Relaxed point defects in SiInS (R-3m)

Each is one defect in a periodic cell, named by the atoms that it adds and removes. Nearby atoms may have rearranged, and its site needn't be the most stable one. Unless it was free, the lattice is the bulk crystal's, which may come from another functional.

S in place of one Si atom (In16S17Si15, charge -2), loosely relaxed in r2SCAN+rVV10:
48
Lattice="1.9323 -10.0403 0 -9.6613 -3.3468 0 0 -4.4624 -11.2935" pbc="T T T"
Si -7.64 -13.232 -10.965
Si -1.963 -9.919 -10.953
Si -5.871 -16.689 -10.889
Si -5.782 -9.943 -10.924
Si -3.829 -6.626 -10.878
Si -0.099 -6.624 -10.924
Si -3.743 -13.356 -10.848
S 0.08 -12.206 -10.842
In -0.107 -14.004 -8.536
In -7.824 -13.559 -8.39
In -1.912 -10.167 -8.354
In -5.841 -10.145 -8.335
In -7.812 -6.797 -8.277
In -3.92 -6.761 -8.272
In -0.02 -6.754 -8.316
In -3.847 -13.505 -8.24
S -0.041 -11.466 -7.343
S -5.865 -14.575 -7.177
S -7.751 -11.323 -7.195
S -3.887 -11.223 -7.173
S -1.947 -7.937 -7.153
S -5.864 -7.937 -7.147
S 0.073 -4.612 -7.003
S -4.084 -4.653 -6.896
S -5.741 -9.988 -4.155
S 0.036 -6.646 -4.2
S -1.909 -3.347 -4.234
S -7.764 -13.411 -4.137
S -3.872 -13.326 -4.109
S -1.871 -10.076 -4.123
S -3.81 -6.67 -4.139
S -7.671 -6.649 -4.098
In -7.701 -11.158 -3.102
In -1.858 -7.833 -3.06
In -3.814 -4.404 -2.999
In -0.006 -4.406 -2.997
In -3.823 -11.103 -2.92
In -5.734 -7.768 -2.949
In -7.738 -4.4 -2.94
In 0.017 -11.245 -2.72
Si -7.647 -10.929 -0.53
Si -1.91 -7.645 -0.478
Si -5.655 -7.692 -0.356
Si -7.786 -4.426 -0.352
Si 0.018 -4.374 -0.398
Si -3.886 -4.34 -0.397
Si -3.884 -11.12 -0.319
Si -1.983 -0.79 -0.092

S in place of one Si atom (In16S17Si15, charge -4), loosely relaxed in r2SCAN+rVV10:
48
Lattice="1.9323 -10.0403 0 -9.6613 -3.3468 0 0 -4.4624 -11.2935" pbc="T T T"
Si -5.581 -16.65 -10.981
Si -7.718 -13.253 -10.965
Si -1.898 -10.236 -11.021
Si -5.795 -10.048 -10.975
Si -0.124 -6.612 -10.956
Si -3.756 -13.403 -10.919
Si -3.729 -6.836 -10.883
S 1.324 -13.507 -10.834
In -0.514 -13.518 -8.751
In -7.859 -13.503 -8.386
In -5.89 -10.151 -8.381
In -1.981 -10.104 -8.423
In -7.926 -6.767 -8.411
In -0.128 -6.728 -8.361
In -3.941 -13.553 -8.324
In -4.007 -6.8 -8.29
S -0.088 -11.282 -7.261
S -0.248 -4.472 -7.303
S -5.958 -14.59 -7.164
S -7.831 -11.252 -7.2
S -3.933 -11.246 -7.222
S -5.986 -7.945 -7.182
S -2.02 -7.911 -7.147
S -4.126 -4.697 -6.955
S -5.694 -9.935 -4.214
S -3.853 -6.592 -4.202
S -7.774 -13.309 -4.071
S -3.902 -13.287 -4.118
S -1.883 -9.918 -4.101
S -7.739 -6.601 -4.118
S -0.053 -6.601 -4.144
S -1.967 -3.177 -4.044
In -7.705 -10.995 -3.098
In -5.743 -7.711 -2.996
In -3.888 -4.408 -2.964
In -0.032 -4.389 -2.959
In -3.786 -11.043 -2.935
In -7.749 -4.365 -2.914
In -0.053 -11 -2.701
In -1.986 -7.715 -2.649
Si -7.27 -10.857 -0.568
Si -5.727 -7.813 -0.392
Si -3.846 -4.553 -0.373
Si -0.061 -4.398 -0.371
Si -3.633 -11.185 -0.346
Si -7.767 -4.416 -0.328
Si -2.073 -0.797 -0.092
Si -1.534 -8.197 -0.002

S in place of one Si atom (In16S17Si15, charge -1, atomic moments summing to 0.5 μB), loosely relaxed in r2SCAN+rVV10:
48
Lattice="1.9323 -10.0403 0 -9.6613 -3.3468 0 0 -4.4624 -11.2935" pbc="T T T"
Si -1.972 -5.384 -11.224
Si -7.626 -13.254 -10.963
Si -1.976 -9.926 -10.95
Si -5.875 -16.71 -10.898
Si -3.771 -13.36 -10.891
S 0.047 -12.236 -10.906
Si -5.792 -9.966 -10.898
Si -0.044 -6.696 -10.863
Si -3.89 -6.672 -10.831
In -0.054 -13.929 -8.649
In -7.779 -13.562 -8.38
In -1.908 -10.189 -8.357
In -3.852 -13.489 -8.285
In -5.831 -10.163 -8.303
In -7.794 -6.798 -8.292
In 0.03 -6.832 -8.271
In -3.946 -6.839 -8.239
S -0.013 -11.508 -7.391
S -5.819 -14.592 -7.168
S -3.866 -11.242 -7.156
S -7.718 -11.357 -7.126
S -5.896 -7.952 -7.101
S -1.94 -7.966 -7.145
S -3.942 -4.606 -7.072
S -0.009 -4.597 -7.113
S -5.725 -9.964 -4.177
S -3.837 -6.609 -4.184
S 0.025 -6.602 -4.217
S -7.782 -13.388 -4.083
S -3.882 -13.326 -4.135
S -1.862 -10.056 -4.086
S -7.696 -6.633 -4.129
S -1.922 -3.212 -4.072
In -7.695 -11.101 -3.121
In -1.895 -7.773 -3.105
In -5.745 -7.737 -2.986
In -3.847 -4.38 -2.981
In 0.003 -4.386 -2.98
In -3.836 -11.107 -2.939
In -7.733 -4.404 -2.941
In 0.01 -11.088 -2.616
Si -7.641 -10.945 -0.541
Si -1.957 -7.628 -0.52
Si -5.673 -7.694 -0.389
Si -3.906 -4.364 -0.386
Si 0.025 -4.42 -0.391
Si -3.899 -11.131 -0.336
Si -7.782 -4.448 -0.345

Si in place of one In atom (In31S32Si33, charge +1), relaxed in r2SCAN+rVV10:
96
Lattice="7.729 -4.4624 -11.2935 0 8.9247 -11.2935 7.729 4.4624 11.2935" pbc="T T T"
In 7.735 2.213 -19.611
In 5.804 5.564 -19.61
In 9.674 5.567 -19.611
S 7.74 4.449 -18.446
S 7.733 2.258 -15.445
S 5.806 5.592 -15.441
S 9.658 5.59 -15.445
In 7.732 4.481 -14.266
Si 7.733 -2.234 -11.673
Si 5.816 1.118 -11.688
Si 9.653 1.119 -11.687
Si 3.875 4.476 -11.684
Si 7.733 4.466 -11.672
Si 11.592 4.477 -11.685
Si 1.934 7.813 -11.672
Si 5.796 7.801 -11.682
Si 9.675 7.798 -11.684
Si 13.534 7.814 -11.672
Si 7.736 -0.01 -10.899
Si 5.8 3.345 -10.914
Si 9.67 3.347 -10.915
Si 3.864 6.699 -10.895
Si 7.737 6.698 -10.911
Si 11.609 6.699 -10.894
In 3.898 0.038 -8.367
In 11.58 0.036 -8.369
In 2.005 3.326 -8.37
In 13.478 3.326 -8.369
In 5.843 9.975 -8.366
In 9.638 9.975 -8.365
In 7.738 -0.019 -8.3
In 5.819 3.34 -8.322
In 9.655 3.342 -8.323
In 3.871 6.68 -8.297
In 7.738 6.662 -8.318
In 11.606 6.68 -8.296
S 5.761 -1.124 -7.147
S 9.716 -1.121 -7.147
S 3.877 2.218 -7.143
S 7.738 2.218 -7.146
S 11.597 2.22 -7.146
S 1.921 5.522 -7.148
S 13.552 5.52 -7.145
S 5.806 5.563 -7.143
S 9.67 5.563 -7.142
S 3.901 8.948 -7.146
S 7.74 8.908 -7.14
S 11.577 8.947 -7.143
S 5.8 10.072 -4.153
S 9.664 10.072 -4.151
S 3.857 0.01 -4.145
S 7.733 0.035 -4.088
S 11.608 0.01 -4.147
S 1.926 3.354 -4.149
S 5.808 3.366 -4.116
S 9.657 3.368 -4.118
S 13.538 3.354 -4.148
S 3.888 6.7 -4.088
S 7.734 6.703 -4.116
S 11.58 6.702 -4.09
In 5.786 -1.107 -2.978
In 9.678 -1.109 -2.981
In 3.86 2.244 -2.985
In 11.601 2.245 -2.986
In 1.92 5.589 -2.985
In 13.544 5.589 -2.985
In 3.867 8.961 -2.983
In 7.731 8.955 -2.99
In 11.596 8.961 -2.981
In 7.733 2.272 -2.934
In 5.823 5.582 -2.935
In 9.644 5.583 -2.934
Si 3.86 2.227 -0.391
Si 11.607 2.227 -0.392
Si 7.734 8.938 -0.396
Si 7.735 2.249 -0.336
Si 5.82 5.569 -0.336
Si 9.65 5.57 -0.335
Si 1.935 1.114 0.39
Si 5.797 1.109 0.358
Si 9.675 1.106 0.358
Si 13.533 1.115 0.392
Si 3.859 4.461 0.353
Si 11.612 4.461 0.354
Si 5.8 7.82 0.353
Si 9.671 7.819 0.354
Si 7.735 11.159 0.39
Si 7.736 4.459 0.522
Si 7.736 4.452 2.926
S 6.043 3.468 3.888
S 9.431 3.471 3.885
S 7.742 6.41 3.888
S 7.733 4.478 7.163
In 5.804 3.367 8.33
In 9.66 3.366 8.331
In 7.732 6.707 8.329
